Relaxed structures: Pbca HfO2(010) on I41/amd SrCu2O2(100)

2 cells of HfO2(010) on 1 of SrCu2O2(100), with [001] along [010]; the film is strained by +3.9% and −2.4% in the plane and −0.9% along its normal. The learned potential PET-MAD placed the film on the substrate, for up to three pairs of terminations. DFT then relaxed up to 6 Å on each side of the interface, with the rest of the substrate held and the rest of the film rigid, and the same atoms of each slab alone.

The interface (28 Cu, 32 Hf, 92 O and 14 Sr atoms), relaxed in r2SCAN+rVV10:
166
Lattice="5.4182 0 0 0 9.8326 0 0 0 51.2" pbc="T T F"
Cu 5.415 0.547 6.699
O 5.417 2.386 7.156
Cu 1.364 8.477 7.224
Cu 4.051 8.473 7.228
Sr 2.707 2.336 7.282
O 2.704 4.696 7.294
Sr 0.001 4.889 7.259
O 0 7.284 7.401
O 2.708 9.695 7.404
Cu 2.71 5.971 8.572
Cu 0 1.541 8.866
Cu 1.355 3.643 9.95
O 2.712 7.276 9.893
Sr 5.417 7.349 9.95
O 5.416 0.026 10.001
O 2.71 2.389 9.957
Cu 4.063 3.644 9.95
O 0 4.889 9.986
Sr 2.709 9.758 9.974
Cu 2.71 6.097 11.294
Cu 0.001 1.19 11.391
O 2.709 0.013 12.689
O 0 2.471 12.689
Sr 2.709 2.458 12.689
Sr 0 4.916 12.689
O 2.709 4.903 12.689
O 0 7.361 12.689
Cu 1.355 8.604 12.689
Cu 4.064 8.604 12.689
Cu 0 1.229 14.044
Cu 2.709 6.145 14.044
Sr 2.709 0 15.398
O 2.709 2.445 15.398
Cu 1.355 3.687 15.398
Cu 4.064 3.687 15.398
O 0 4.929 15.398
Sr 0 7.374 15.398
O 2.709 7.388 15.398
O 0 9.819 15.398
Cu 0 1.229 16.753
Cu 2.709 6.145 16.753
O 2.709 0.013 18.107
O 0 2.471 18.107
Sr 2.709 2.458 18.107
Sr 0 4.916 18.107
O 2.709 4.903 18.107
O 0 7.361 18.107
Cu 1.355 8.604 18.107
Cu 4.064 8.604 18.107
Cu 0.006 1.177 19.394
Cu 2.699 5.958 19.634
O 0 4.828 20.75
O 0.007 9.79 20.747
O 2.721 2.339 20.809
Cu 1.358 3.587 20.793
Cu 4.076 3.581 20.8
Sr 5.399 7.32 20.773
Sr 2.725 9.678 20.807
O 2.692 7.151 21.041
Cu 0.046 1.333 21.972
Cu 2.625 6.262 22.701
O 5.338 7.559 23.142
O 0.169 2.546 23.359
Sr 2.708 2.556 23.499
Sr 5.412 5.117 23.452
Cu 1.242 8.639 23.743
Cu 3.846 8.57 23.742
O 2.398 5.063 24.193
Cu 5.4 1.034 24.401
O 2.494 9.814 24.414
O 3.697 7.136 25.461
O 4.806 4.574 25.593
O 3.388 2.288 25.701
O 4.894 9.686 25.715
Hf 3.019 5.33 26.179
Hf 2.966 0.398 26.418
Hf 5.145 2.863 26.623
Hf 5.195 7.809 26.585
O 1.304 6.513 27.206
O 1.284 1.582 27.316
O 1.496 4.061 27.272
O 1.54 8.965 27.339
O 4.13 6.477 27.833
O 4.125 1.553 27.943
O 4.05 4.046 27.894
O 4.054 8.938 27.876
Hf 0.261 0.332 28.739
Hf 2.525 2.815 28.696
Hf 0.251 5.262 28.681
Hf 2.55 7.666 28.706
O 2.061 0.905 29.643
O 0.678 3.351 29.598
O 2.064 5.799 29.61
O 0.684 8.229 29.594
O 4.805 0.864 30.496
O 3.387 3.338 30.478
O 4.785 5.802 30.456
O 3.39 8.253 30.466
Hf 2.938 0.327 31.379
Hf 5.246 2.781 31.379
Hf 2.938 5.243 31.379
Hf 5.246 7.697 31.379
O 1.453 1.594 32.272
O 1.313 4.053 32.27
O 1.453 6.51 32.272
O 1.313 8.969 32.27
O 4.023 1.573 32.754
O 4.162 4.03 32.755
O 4.023 6.489 32.754
O 4.162 8.946 32.755
Hf 0.23 0.383 33.647
Hf 2.538 2.841 33.648
Hf 0.23 5.299 33.647
Hf 2.538 7.757 33.648
O 0.692 2.269 34.563
O 2.068 4.726 34.566
O 0.692 7.185 34.563
O 2.068 9.642 34.566
O 3.402 2.269 35.403
O 4.777 4.725 35.401
O 3.402 7.185 35.403
O 4.777 9.642 35.401
Hf 2.94 0.385 36.319
Hf 5.247 2.84 36.32
Hf 2.94 5.301 36.319
Hf 5.247 7.757 36.32
O 1.314 1.574 37.213
O 1.455 4.032 37.211
O 1.314 6.491 37.213
O 1.455 8.948 37.211
O 4.162 1.593 37.695
O 4.023 4.052 37.695
O 4.162 6.509 37.695
O 4.023 8.968 37.695
Hf 0.23 0.325 38.587
Hf 2.538 2.783 38.588
Hf 0.23 5.241 38.587
Hf 2.538 7.7 38.588
O 2.082 0.895 39.508
O 0.686 3.353 39.506
O 2.082 5.811 39.508
O 0.686 8.269 39.506
O 4.77 0.91 40.349
O 4.77 5.826 40.349
O 3.417 3.368 40.35
O 3.417 8.284 40.35
Hf 2.987 0.338 41.27
Hf 5.202 2.796 41.27
Hf 2.987 5.255 41.27
Hf 5.202 7.712 41.27
O 1.39 1.537 42.079
O 1.38 3.995 42.078
O 1.39 6.454 42.079
O 1.38 8.912 42.078
O 3.956 1.616 42.705
O 4.234 4.075 42.706
O 3.956 6.533 42.705
O 4.234 8.991 42.706
Hf 0.393 0.423 43.496
Hf 2.377 2.882 43.496
Hf 0.393 5.34 43.496
Hf 2.377 7.799 43.496
O 0.834 2.093 44.47
O 1.937 4.551 44.468
O 0.834 7.009 44.47
O 1.937 9.467 44.468

The strained slab of Pbca HfO2(010) alone (32 Hf and 64 O atoms), relaxed in r2SCAN+rVV10:
96
Lattice="5.4182 0 0 0 9.8326 0 0 0 32" pbc="T T F"
O 3.513 2.101 6.543
O 4.662 4.559 6.543
O 3.512 7.017 6.544
O 4.662 9.475 6.543
Hf 3.097 0.408 7.488
Hf 5.078 2.866 7.488
Hf 3.096 5.324 7.488
Hf 5.078 7.782 7.488
O 1.237 1.607 8.291
O 1.52 4.064 8.291
O 1.237 6.523 8.291
O 1.52 8.98 8.292
O 4.097 1.529 8.913
O 4.078 3.987 8.913
O 4.097 6.445 8.913
O 4.078 8.904 8.913
Hf 0.268 0.33 9.716
Hf 2.49 2.788 9.717
Hf 0.268 5.246 9.716
Hf 2.49 7.705 9.717
O 2.058 0.898 10.638
O 0.699 3.355 10.638
O 2.058 5.814 10.638
O 0.699 8.271 10.638
O 4.79 0.882 11.483
O 3.385 3.34 11.484
O 4.79 5.798 11.483
O 3.385 8.256 11.484
Hf 2.933 0.322 12.396
Hf 5.241 2.776 12.395
Hf 2.933 5.238 12.396
Hf 5.241 7.692 12.395
O 1.449 1.589 13.289
O 1.309 4.048 13.287
O 1.449 6.505 13.289
O 1.309 8.964 13.287
O 4.018 1.568 13.771
O 4.158 4.025 13.772
O 4.018 6.484 13.771
O 4.158 8.941 13.772
Hf 0.226 0.377 14.664
Hf 2.534 2.836 14.665
Hf 0.226 5.294 14.664
Hf 2.534 7.752 14.665
O 0.688 2.264 15.58
O 2.064 4.721 15.582
O 0.688 7.18 15.58
O 2.064 9.637 15.582
O 3.397 2.264 16.42
O 4.772 4.72 16.418
O 3.397 7.18 16.42
O 4.772 9.636 16.418
Hf 2.936 0.38 17.336
Hf 5.243 2.835 17.337
Hf 2.936 5.296 17.336
Hf 5.243 7.752 17.337
O 1.31 1.569 18.23
O 1.45 4.027 18.228
O 1.31 6.486 18.23
O 1.45 8.943 18.228
O 4.158 1.587 18.712
O 4.019 4.047 18.712
O 4.158 6.504 18.712
O 4.019 8.963 18.712
Hf 0.225 0.32 19.604
Hf 2.533 2.778 19.604
Hf 0.225 5.236 19.604
Hf 2.533 7.695 19.604
O 2.077 0.89 20.525
O 0.681 3.348 20.523
O 2.077 5.806 20.525
O 0.681 8.264 20.523
O 4.766 0.904 21.366
O 3.413 3.362 21.367
O 4.766 5.821 21.366
O 3.413 8.279 21.367
Hf 2.982 0.333 22.286
Hf 5.197 2.791 22.287
Hf 2.982 5.25 22.286
Hf 5.197 7.707 22.287
O 1.386 1.532 23.096
O 1.376 3.99 23.095
O 1.386 6.448 23.096
O 1.376 8.906 23.095
O 3.951 1.611 23.722
O 4.229 4.07 23.723
O 3.951 6.527 23.722
O 4.229 8.986 23.723
Hf 0.388 0.418 24.513
Hf 2.373 2.877 24.513
Hf 0.388 5.335 24.513
Hf 2.373 7.794 24.513
O 0.829 2.087 25.486
O 1.932 4.546 25.485
O 0.829 7.004 25.486
O 1.932 9.462 25.485
